Relaxed structures from a DFT study of Re on Co's site at the basal ⟨a⟩ edge dislocation in Co (P63/mmc)

They can include metastable forms and reference structures, such as a clean host or a free molecule. Learned potentials proposed many of the starting structures, and made any amorphous part.

The defect in the dipole's cell (Co743Re, net moment 1230.1 μB), relaxed in RPBE with the first 502 atoms held:
744
Lattice="39.1538 0 0 0.0682 24.4975 2.1788 0 0 8.7151" pbc="T T T"
Co 9.427 5.296 0.511
Co 12.111 5.293 0.528
Co 6.728 5.303 0.561
Co 14.832 5.261 0.603
Co 19.924 0.987 0.742
Co 17.309 1.12 0.718
Co 14.694 1.227 0.691
Co 6.795 1.272 0.68
Co 9.428 1.291 0.673
Co 12.07 1.279 0.676
Co 25.227 4.828 0.71
Co 22.678 4.904 0.705
Co 20.113 5.01 0.694
Co 17.511 5.135 0.667
Co 25.126 0.775 0.777
Co 22.529 0.862 0.76
Co 5.88 9.446 0.857
Co 10.704 9.447 0.927
Co 8.297 9.457 0.914
Co 13.114 9.45 0.887
Co 8.098 3.301 1.234
Co 10.758 3.294 1.22
Co 16.056 3.208 1.316
Co 13.414 3.287 1.257
Co 24.245 15.09 1.342
Co 23.881 2.838 1.432
Co 21.295 2.939 1.408
Co 18.688 3.068 1.37
Co 24.046 6.899 1.417
Co 21.556 6.989 1.432
Co 24.162 10.996 1.392
Co 21.711 11.099 1.433
Co 21.816 15.221 1.413
Co 19.091 7.109 1.463
Co 16.668 7.256 1.538
Co 19.27 11.233 1.478
Co 16.831 11.371 1.524
Co 19.377 15.364 1.459
Co 2.073 15.455 1.482
Co 4.541 15.55 1.504
Co 16.923 15.485 1.489
Co 7.018 15.61 1.521
Co 9.498 15.634 1.53
Co 11.977 15.621 1.527
Co 14.454 15.571 1.511
Co 7.053 11.51 1.598
Co 9.497 11.519 1.625
Co 11.937 11.513 1.614
Co 14.385 11.471 1.573
Co 7.105 7.394 1.748
Co 14.284 7.38 1.679
Co 9.499 7.357 1.81
Co 11.901 7.366 1.789
Co 29.078 17.145 2.542
Co 26.68 17.123 2.584
Co 31.478 17.118 2.581
Co 8.084 5.301 2.708
Co 10.768 5.293 2.689
Co 13.466 5.29 2.739
Co 26.629 12.991 2.748
Co 24.3 17.139 2.715
Co 33.857 17.119 2.71
Co 16.184 5.202 2.819
Co 24.104 8.946 2.848
Co 24.179 13.047 2.793
Co 21.736 13.16 2.842
Co 21.909 17.282 2.842
Co 36.248 17.255 2.838
Co 23.828 0.813 2.948
Co 21.228 0.921 2.93
Co 18.617 1.054 2.909
Co 5.487 1.244 2.867
Co 16.001 1.18 2.883
Co 8.109 1.286 2.854
Co 10.75 1.288 2.852
Co 13.384 1.26 2.861
Co 23.953 4.862 2.887
Co 21.398 4.954 2.88
Co 18.818 5.07 2.862
Co 21.639 9.041 2.872
Co 19.189 9.169 2.905
Co 19.297 13.301 2.887
Co 16.854 13.429 2.932
Co 19.474 17.422 2.902
Co 38.682 17.392 2.898
Co 2 17.507 2.923
Co 17 17.535 2.927
Co 4.494 17.596 2.936
Co 14.507 17.618 2.94
Co 6.996 17.656 2.944
Co 9.501 17.681 2.947
Co 12.005 17.668 2.946
Co 1.774 21.559 2.94
Co 17.234 21.588 2.938
Co 4.356 21.657 2.92
Co 6.929 21.723 2.91
Co 12.077 21.736 2.91
Co 14.652 21.68 2.919
Co 9.502 21.751 2.907
Co 26.424 0.747 2.964
Co 16.754 9.315 2.956
Co 14.325 9.43 3.032
Co 4.591 13.5 2.958
Co 14.402 13.522 2.971
Co 7.047 13.562 2.987
Co 9.499 13.581 2.998
Co 11.949 13.57 2.994
Co 22.46 21.324 3.022
Co 35.703 21.3 3.024
Co 38.328 21.434 2.974
Co 19.834 21.465 2.972
Co 9.501 9.449 3.107
Co 7.091 9.462 3.068
Co 11.908 9.45 3.091
Co 25.101 21.222 3.082
Co 27.752 21.205 3.129
Co 30.413 21.201 3.13
Co 33.064 21.208 3.083
Co 6.774 3.299 3.437
Co 9.428 3.297 3.399
Co 12.088 3.293 3.412
Co 27.871 15.05 3.433
Co 17.375 3.14 3.523
Co 14.736 3.26 3.465
Co 25.459 15.054 3.483
Co 25.169 2.801 3.617
Co 22.59 2.884 3.6
Co 19.995 3.001 3.57
Co 22.799 6.94 3.602
Co 20.319 7.046 3.622
Co 22.936 11.042 3.591
Co 25.389 10.961 3.555
Co 20.49 11.164 3.634
Co 23.031 15.149 3.56
Co 20.598 15.294 3.617
Co 3.142 19.59 3.646
Co 15.861 19.616 3.647
Co 5.689 19.667 3.643
Co 8.231 19.712 3.642
Co 10.772 19.718 3.642
Co 13.314 19.685 3.644
Co 21.213 23.411 3.63
Co 18.601 23.545 3.607
Co 3.012 23.633 3.595
Co 5.606 23.722 3.579
Co 13.402 23.739 3.573
Co 15.998 23.662 3.589
Co 8.2 23.768 3.565
Co 10.802 23.773 3.561
Co 17.873 7.18 3.671
Co 18.051 11.304 3.68
Co 15.61 11.429 3.727
Co 18.152 15.428 3.654
Co 3.305 15.506 3.672
Co 15.69 15.533 3.68
Co 5.779 15.585 3.692
Co 8.258 15.627 3.706
Co 10.738 15.632 3.709
Co 13.216 15.601 3.699
Co 34.491 19.244 3.732
Co 23.664 19.266 3.73
Co 21.01 19.397 3.677
Co 37.147 19.369 3.677
Co 0.583 19.487 3.654
Co 18.421 19.517 3.656
Co 26.449 23.228 3.676
Co 29.087 23.209 3.681
Co 23.829 23.294 3.657
Co 15.473 7.331 3.782
Co 5.828 11.487 3.755
Co 8.277 11.519 3.794
Co 10.717 11.517 3.803
Co 13.16 11.499 3.775
Co 26.388 19.205 3.81
Co 29.078 19.205 3.846
Co 31.767 19.197 3.812
Co 13.095 7.382 3.925
Co 8.299 7.373 3.97
Co 10.701 7.354 3.988
Co 27.876 17.14 4.731
Co 30.28 17.137 4.73
Co 25.489 17.111 4.819
Co 32.668 17.101 4.815
Co 6.728 5.302 4.919
Co 9.427 5.296 4.868
Co 12.111 5.294 4.886
Co 25.404 13.011 4.948
Co 14.694 1.227 5.049
Co 6.795 1.272 5.037
Co 9.428 1.291 5.031
Co 12.07 1.279 5.034
Co 17.511 5.135 5.024
Co 14.831 5.261 4.96
Co 25.342 8.911 5.017
Co 22.87 8.989 5.038
Co 22.956 13.097 4.997
Co 20.517 13.23 5.044
Co 23.109 17.205 4.966
Co 35.048 17.182 4.961
Co 25.126 0.775 5.135
Co 22.529 0.862 5.118
Co 19.924 0.987 5.099
Co 17.309 1.12 5.075
Co 25.227 4.828 5.067
Co 22.678 4.904 5.063
Co 20.113 5.01 5.052
Co 20.412 9.102 5.065
Co 17.97 9.241 5.106
Co 18.077 13.368 5.088
Co 15.628 13.481 5.131
Co 37.459 17.326 5.054
Co 20.697 17.355 5.057
Co 0.76 17.452 5.092
Co 18.241 17.482 5.096
Co 3.245 17.555 5.109
Co 5.744 17.63 5.119
Co 13.257 17.647 5.123
Co 15.755 17.58 5.113
Co 8.248 17.673 5.125
Co 10.753 17.679 5.126
Co 0.477 21.499 5.134
Co 18.531 21.53 5.132
Co 3.067 21.612 5.108
Co 15.941 21.639 5.106
Co 5.642 21.695 5.093
Co 8.215 21.742 5.087
Co 10.789 21.749 5.087
Co 13.364 21.713 5.092
Co 5.88 9.446 5.214
Co 15.539 9.382 5.171
Co 13.114 9.45 5.245
Co 5.819 13.536 5.153
Co 8.274 13.576 5.174
Co 10.724 13.579 5.176
Co 13.175 13.552 5.164
Co 34.384 21.243 5.232
Co 23.78 21.263 5.231
Co 21.144 21.395 5.174
Co 37.018 21.367 5.176
Co 10.704 9.447 5.285
Co 8.297 9.457 5.272
Co 26.425 21.207 5.288
Co 29.083 21.204 5.315
Co 31.741 21.198 5.289
Co 8.099 3.301 5.591
Co 10.759 3.294 5.577
Co 13.414 3.287 5.615
Co 26.667 15.046 5.632
Co 29.075 15.052 5.604
Co 18.688 3.068 5.727
Co 16.056 3.208 5.674
Co 24.162 10.996 5.749
Co 24.245 15.089 5.7
Co 6.902 23.75 5.75
Co 9.5 23.775 5.739
Co 12.103 23.761 5.744
Co 23.881 2.838 5.789
Co 21.295 2.939 5.766
Co 24.046 6.899 5.774
Co 21.556 6.989 5.789
Co 19.091 7.109 5.82
Co 21.711 11.099 5.791
Co 19.27 11.233 5.835
Co 21.816 15.221 5.771
Co 19.377 15.364 5.816
Co 2.073 15.455 5.839
Co 16.923 15.485 5.847
Co 38.447 19.429 5.842
Co 1.865 19.542 5.828
Co 19.71 19.459 5.843
Co 4.416 19.633 5.823
Co 17.138 19.57 5.829
Co 6.96 19.694 5.821
Co 9.501 19.72 5.82
Co 12.043 19.706 5.822
Co 14.587 19.655 5.824
Co 22.522 23.348 5.822
Co 25.137 23.254 5.847
Co 19.906 23.478 5.797
Co 17.298 23.608 5.777
Co 4.309 23.683 5.766
Co 14.7 23.706 5.76
Co 16.668 7.256 5.895
Co 16.831 11.371 5.882
Co 14.385 11.471 5.93
Co 4.541 15.55 5.861
Co 7.018 15.61 5.879
Co 9.498 15.634 5.888
Co 11.977 15.621 5.884
Co 14.454 15.571 5.869
Co 22.325 19.331 5.877
Co 35.831 19.305 5.878
Co 27.766 23.214 5.859
Co 14.284 7.38 6.036
Co 7.053 11.51 5.956
Co 9.497 11.519 5.982
Co 11.937 11.513 5.972
Co 25.026 19.218 5.951
Co 27.737 19.205 6.015
Co 30.42 19.202 6.016
Co 33.129 19.204 5.953
Co 7.105 7.393 6.106
Co 11.901 7.366 6.147
Co 9.498 7.357 6.167
Co 26.68 17.123 6.941
Co 29.078 17.146 6.9
Co 31.477 17.117 6.939
Co 10.768 5.293 7.047
Co 8.084 5.301 7.065
Co 13.467 5.29 7.097
Co 26.629 12.991 7.106
Co 24.3 17.137 7.073
Co 33.857 17.12 7.067
Co 5.487 1.244 7.225
Co 16.001 1.18 7.24
Co 8.109 1.286 7.211
Co 10.75 1.288 7.21
Co 13.385 1.26 7.218
Co 23.953 4.862 7.244
Co 21.398 4.954 7.237
Co 18.818 5.07 7.22
Co 16.184 5.202 7.176
Co 24.104 8.946 7.205
Co 21.639 9.041 7.229
Co 24.179 13.047 7.151
Co 21.736 13.16 7.199
Co 19.297 13.3 7.245
Co 21.909 17.282 7.2
Co 36.248 17.255 7.195
Co 26.424 0.747 7.322
Co 23.828 0.813 7.305
Co 21.228 0.921 7.288
Co 18.617 1.054 7.266
Co 19.189 9.169 7.262
Co 16.754 9.314 7.314
Co 16.854 13.429 7.289
Co 4.591 13.5 7.315
Co 14.402 13.522 7.328
Co 7.047 13.562 7.345
Co 19.474 17.422 7.259
Co 38.682 17.392 7.256
Co 2 17.507 7.28
Co 17.001 17.535 7.285
Co 4.494 17.596 7.293
Co 14.507 17.618 7.297
Co 6.996 17.656 7.302
Co 9.501 17.681 7.305
Co 12.005 17.668 7.304
Co 38.328 21.434 7.332
Co 19.834 21.465 7.33
Co 1.774 21.558 7.298
Co 17.234 21.588 7.296
Co 4.356 21.658 7.278
Co 6.929 21.723 7.268
Co 12.077 21.736 7.267
Co 14.652 21.68 7.276
Co 9.502 21.751 7.265
Co 14.325 9.43 7.389
Co 7.091 9.461 7.426
Co 11.908 9.45 7.449
Co 9.499 13.581 7.356
Co 11.949 13.57 7.351
Co 25.101 21.222 7.439
Co 33.064 21.208 7.441
Co 22.461 21.324 7.38
Co 35.703 21.3 7.382
Co 9.501 9.449 7.464
Co 27.753 21.205 7.486
Co 30.413 21.201 7.487
Co 6.773 3.299 7.794
Co 9.428 3.296 7.756
Co 12.088 3.293 7.769
Co 14.736 3.26 7.823
Co 25.459 15.055 7.841
Co 27.871 15.051 7.79
Co 19.995 3.001 7.927
Co 17.375 3.14 7.881
Co 22.936 11.042 7.948
Co 25.389 10.961 7.912
Co 23.031 15.149 7.917
Co 5.605 23.722 7.937
Co 13.402 23.739 7.93
Co 15.998 23.662 7.947
Co 8.2 23.768 7.922
Co 10.802 23.773 7.919
Co 25.169 2.801 7.975
Co 22.59 2.884 7.958
Co 22.799 6.94 7.959
Co 20.319 7.046 7.98
Co 17.873 7.18 8.028
Co 20.49 11.164 7.992
Co 18.051 11.304 8.037
Co 20.598 15.294 7.975
Co 18.152 15.428 8.011
Co 3.305 15.506 8.03
Co 15.69 15.532 8.037
Co 5.779 15.585 8.049
Co 21.01 19.397 8.035
Co 37.147 19.368 8.035
Co 0.583 19.487 8.012
Co 18.421 19.517 8.013
Co 3.142 19.59 8.003
Co 15.861 19.616 8.005
Co 5.689 19.667 8
Co 8.231 19.712 7.999
Co 10.772 19.718 8
Co 13.314 19.685 8.001
Co 26.449 23.228 8.033
Co 29.087 23.209 8.039
Co 23.829 23.294 8.014
Co 21.214 23.411 7.987
Co 18.601 23.545 7.965
Co 3.012 23.633 7.953
Co 15.473 7.33 8.139
Co 15.61 11.429 8.085
Co 5.828 11.487 8.112
Co 13.16 11.5 8.132
Co 8.258 15.627 8.063
Co 10.738 15.632 8.067
Co 13.216 15.601 8.056
Co 34.491 19.245 8.09
Co 23.664 19.265 8.088
Co 8.276 11.519 8.152
Co 10.717 11.517 8.16
Co 26.389 19.205 8.168
Co 29.079 19.205 8.204
Co 31.768 19.196 8.169
Co 8.298 7.372 8.327
Co 10.701 7.354 8.346
Co 13.095 7.382 8.282
Co 27.876 17.14 9.089
Co 30.281 17.137 9.088
Co 25.489 17.112 9.176
Co 32.668 17.101 9.172
Co 25.404 13.012 9.306
Co 23.109 17.205 9.323
Co 35.048 17.182 9.318
Co 25.342 8.911 9.374
Co 22.87 8.989 9.395
Co 20.412 9.102 9.423
Co 22.956 13.097 9.354
Co 20.517 13.23 9.401
Co 18.077 13.368 9.446
Co 37.459 17.326 9.411
Co 20.697 17.355 9.415
Co 0.76 17.452 9.449
Co 5.642 21.695 9.45
Co 8.215 21.742 9.444
Co 10.789 21.749 9.444
Co 13.364 21.713 9.449
Co 17.97 9.241 9.464
Co 15.539 9.382 9.529
Co 5.819 13.536 9.511
Co 15.628 13.481 9.489
Co 8.274 13.576 9.531
Co 10.724 13.579 9.534
Co 13.175 13.551 9.521
Co 18.241 17.482 9.453
Co 3.245 17.555 9.466
Co 5.744 17.63 9.477
Co 13.257 17.647 9.48
Co 15.755 17.58 9.471
Co 8.248 17.673 9.482
Co 10.753 17.679 9.484
Co 21.144 21.395 9.532
Co 37.018 21.367 9.533
Co 0.477 21.499 9.492
Co 18.531 21.53 9.49
Co 3.066 21.612 9.465
Co 15.941 21.639 9.463
Co 26.425 21.207 9.645
Co 31.741 21.198 9.647
Co 34.384 21.243 9.589
Co 23.78 21.263 9.588
Co 29.083 21.204 9.672
Co 26.667 15.047 9.99
Co 29.075 15.052 9.961
Co 17.298 23.608 10.134
Co 4.309 23.683 10.124
Co 6.902 23.75 10.108
Co 14.7 23.706 10.117
Co 9.5 23.776 10.097
Co 12.103 23.761 10.102
Co 22.325 19.33 10.234
Co 35.831 19.305 10.236
Co 38.447 19.429 10.2
Co 1.865 19.542 10.185
Co 19.71 19.459 10.2
Co 4.416 19.632 10.18
Co 17.138 19.57 10.187
Co 6.96 19.694 10.178
Co 9.501 19.72 10.178
Co 12.043 19.706 10.179
Co 14.587 19.655 10.181
Co 27.766 23.214 10.216
Co 22.522 23.348 10.18
Co 25.137 23.254 10.204
Co 19.906 23.478 10.154
Co 25.026 19.219 10.308
Co 33.129 19.204 10.31
Co 27.738 19.205 10.373
Co 30.42 19.201 10.373
Co 4.013 5.225 0.642
Co 38.116 0.955 0.747
Co 1.569 1.085 0.726
Co 4.181 1.201 0.701
Co 27.767 4.785 0.712
Co 30.307 4.781 0.713
Co 32.853 4.822 0.713
Co 35.396 4.872 0.736
Co 37.949 4.988 0.705
Co 1.382 5.1 0.686
Co 27.724 0.73 0.792
Co 30.326 0.726 0.793
Co 32.922 0.761 0.781
Co 35.515 0.841 0.765
Co 2.817 3.166 1.346
Co 5.453 3.277 1.288
Co 29.03 2.748 1.448
Co 26.456 2.773 1.444
Co 31.602 2.768 1.447
Co 34.172 2.817 1.442
Co 36.761 2.907 1.425
Co 0.199 3.035 1.393
Co 26.543 6.84 1.41
Co 29.043 6.818 1.408
Co 31.544 6.834 1.411
Co 34.041 6.885 1.447
Co 39.047 7.077 1.447
Co 26.615 10.937 1.365
Co 29.064 10.919 1.357
Co 31.514 10.927 1.364
Co 33.968 10.985 1.391
Co 36.43 11.078 1.428
Co 36.335 15.194 1.408
Co 36.574 6.968 1.456
Co 2.333 7.208 1.496
Co 38.875 11.196 1.466
Co 2.161 11.333 1.507
Co 38.774 15.332 1.453
Co 4.73 7.351 1.605
Co 4.603 11.449 1.552
Co 29.07 12.981 2.729
Co 31.512 12.983 2.747
Co 2.688 5.162 2.848
Co 5.366 5.279 2.782
Co 26.579 8.887 2.83
Co 29.056 8.865 2.824
Co 31.536 8.88 2.831
Co 33.963 13.03 2.792
Co 36.407 13.134 2.838
Co 36.814 0.895 2.936
Co 0.265 1.02 2.915
Co 2.875 1.147 2.892
Co 26.497 4.802 2.89
Co 29.037 4.778 2.892
Co 31.577 4.795 2.892
Co 34.119 4.847 2.899
Co 36.676 4.932 2.895
Co 0.087 5.04 2.876
Co 34.013 8.933 2.855
Co 36.492 9.019 2.875
Co 38.949 9.135 2.893
Co 2.237 9.27 2.932
Co 38.848 13.267 2.879
Co 2.139 13.396 2.918
Co 29.025 0.723 2.973
Co 31.625 0.738 2.965
Co 34.219 0.795 2.953
Co 4.667 9.403 2.996
Co 30.278 15.047 3.431
Co 4.134 3.23 3.497
Co 27.84 10.924 3.537
Co 30.289 10.921 3.537
Co 32.691 15.042 3.481
Co 27.742 2.755 3.625
Co 30.316 2.75 3.627
Co 32.888 2.787 3.623
Co 35.465 2.866 3.609
Co 38.053 2.969 3.589
Co 1.505 3.098 3.55
Co 27.793 6.824 3.587
Co 30.294 6.821 3.587
Co 25.293 6.865 3.591
Co 32.794 6.855 3.595
Co 35.309 6.923 3.605
Co 37.811 7.02 3.615
Co 1.117 7.14 3.644
Co 32.742 10.951 3.554
Co 35.201 11.02 3.585
Co 37.652 11.136 3.625
Co 35.12 15.127 3.555
Co 37.553 15.264 3.612
Co 0.845 15.396 3.647
Co 36.955 23.382 3.636
Co 0.411 23.51 3.614
Co 3.537 7.281 3.719
Co 0.941 11.266 3.664
Co 3.381 11.396 3.708
Co 31.725 23.217 3.678
Co 34.343 23.274 3.662
Co 5.919 7.396 3.86
Co 27.85 12.983 4.913
Co 30.289 12.98 4.912
Co 32.735 13.001 4.947
Co 1.382 5.099 5.044
Co 4.014 5.225 4.999
Co 27.817 8.872 5.004
Co 30.294 8.869 5.004
Co 32.773 8.902 5.017
Co 35.254 8.966 5.044
Co 35.186 13.076 4.994
Co 37.629 13.201 5.038
Co 27.723 0.73 5.149
Co 30.325 0.725 5.15
Co 32.921 0.76 5.138
Co 35.516 0.84 5.123
Co 38.117 0.955 5.106
Co 1.57 1.084 5.083
Co 4.182 1.201 5.058
Co 27.766 4.785 5.069
Co 30.305 4.78 5.07
Co 32.844 4.815 5.07
Co 35.396 4.888 5.076
Co 37.959 4.983 5.061
Co 37.724 9.074 5.057
Co 1.018 9.202 5.089
Co 3.453 9.341 5.139
Co 0.916 13.334 5.077
Co 3.364 13.453 5.117
Co 5.453 3.277 5.646
Co 31.482 15.041 5.63
Co 2.817 3.166 5.704
Co 26.615 10.938 5.722
Co 29.064 10.92 5.714
Co 31.515 10.93 5.723
Co 33.973 10.985 5.744
Co 33.904 15.072 5.696
Co 29.029 2.747 5.805
Co 26.455 2.772 5.801
Co 31.603 2.764 5.806
Co 34.177 2.815 5.793
Co 36.756 2.908 5.776
Co 0.198 3.032 5.751
Co 26.543 6.84 5.767
Co 29.043 6.818 5.765
Co 31.542 6.833 5.768
Co 34.041 6.883 5.753
Co 36.575 6.97 5.763
Co 39.048 7.077 5.805
Co 36.427 11.078 5.782
Co 38.874 11.199 5.824
Co 36.335 15.194 5.766
Co 38.774 15.333 5.81
Co 35.649 23.322 5.828
Co 38.261 23.446 5.803
Co 1.713 23.574 5.783
Co 2.334 7.208 5.852
Co 2.161 11.334 5.864
Co 4.603 11.449 5.91
Co 30.408 23.209 5.859
Co 33.036 23.24 5.85
Co 4.73 7.352 5.962
Co 5.365 5.28 7.14
Co 29.07 12.982 7.086
Co 31.512 12.984 7.104
Co 33.962 13.029 7.149
Co 2.876 1.146 7.25
Co 26.496 4.801 7.247
Co 29.034 4.777 7.248
Co 34.1 4.831 7.24
Co 36.692 4.918 7.238
Co 0.09 5.04 7.235
Co 2.689 5.162 7.205
Co 26.578 8.888 7.188
Co 29.054 8.866 7.181
Co 31.529 8.881 7.189
Co 34 8.944 7.198
Co 36.503 9.03 7.219
Co 36.408 13.132 7.195
Co 38.848 13.267 7.236
Co 29.024 0.723 7.331
Co 31.624 0.737 7.323
Co 34.219 0.796 7.309
Co 36.814 0.896 7.293
Co 0.265 1.019 7.272
Co 31.571 4.793 7.25
Co 38.955 9.136 7.252
Co 2.239 9.271 7.29
Co 2.139 13.397 7.276
Co 4.668 9.404 7.354
Co 30.278 15.047 7.789
Co 32.691 15.043 7.838
Co 38.055 2.965 7.949
Co 1.505 3.097 7.908
Co 4.135 3.23 7.854
Co 27.79 6.824 7.944
Co 30.286 6.821 7.945
Co 25.292 6.865 7.949
Co 27.84 10.924 7.895
Co 30.288 10.922 7.894
Co 32.74 10.954 7.913
Co 35.2 11.012 7.944
Co 35.12 15.126 7.913
Co 30.315 2.75 7.985
Co 27.742 2.755 7.983
Co 32.885 2.782 7.985
Co 35.465 2.871 7.97
Co 32.771 6.854 7.95
Re 35.307 6.917 7.962
Co 37.837 7.02 7.973
Co 1.128 7.14 8.002
Co 37.653 11.137 7.985
Co 0.942 11.267 8.022
Co 37.553 15.264 7.97
Co 0.845 15.396 8.005
Co 31.725 23.217 8.035
Co 34.343 23.274 8.019
Co 36.956 23.382 7.994
Co 0.412 23.51 7.971
Co 3.541 7.28 8.077
Co 3.381 11.396 8.065
Co 5.92 7.397 8.218
Co 27.85 12.983 9.27
Co 30.29 12.979 9.27
Co 32.736 12.998 9.305
Co 27.818 8.872 9.362
Co 30.296 8.868 9.362
Co 32.78 8.896 9.375
Co 35.254 8.985 9.416
Co 37.719 9.068 9.416
Co 1.018 9.201 9.446
Co 35.186 13.074 9.351
Co 37.628 13.199 9.396
Co 0.916 13.333 9.435
Co 3.452 9.339 9.497
Co 3.364 13.453 9.475
Co 31.482 15.04 9.988
Co 33.905 15.071 10.053
Co 1.712 23.574 10.14
Co 30.408 23.209 10.217
Co 33.036 23.239 10.208
Co 35.648 23.324 10.185
Co 38.26 23.446 10.161
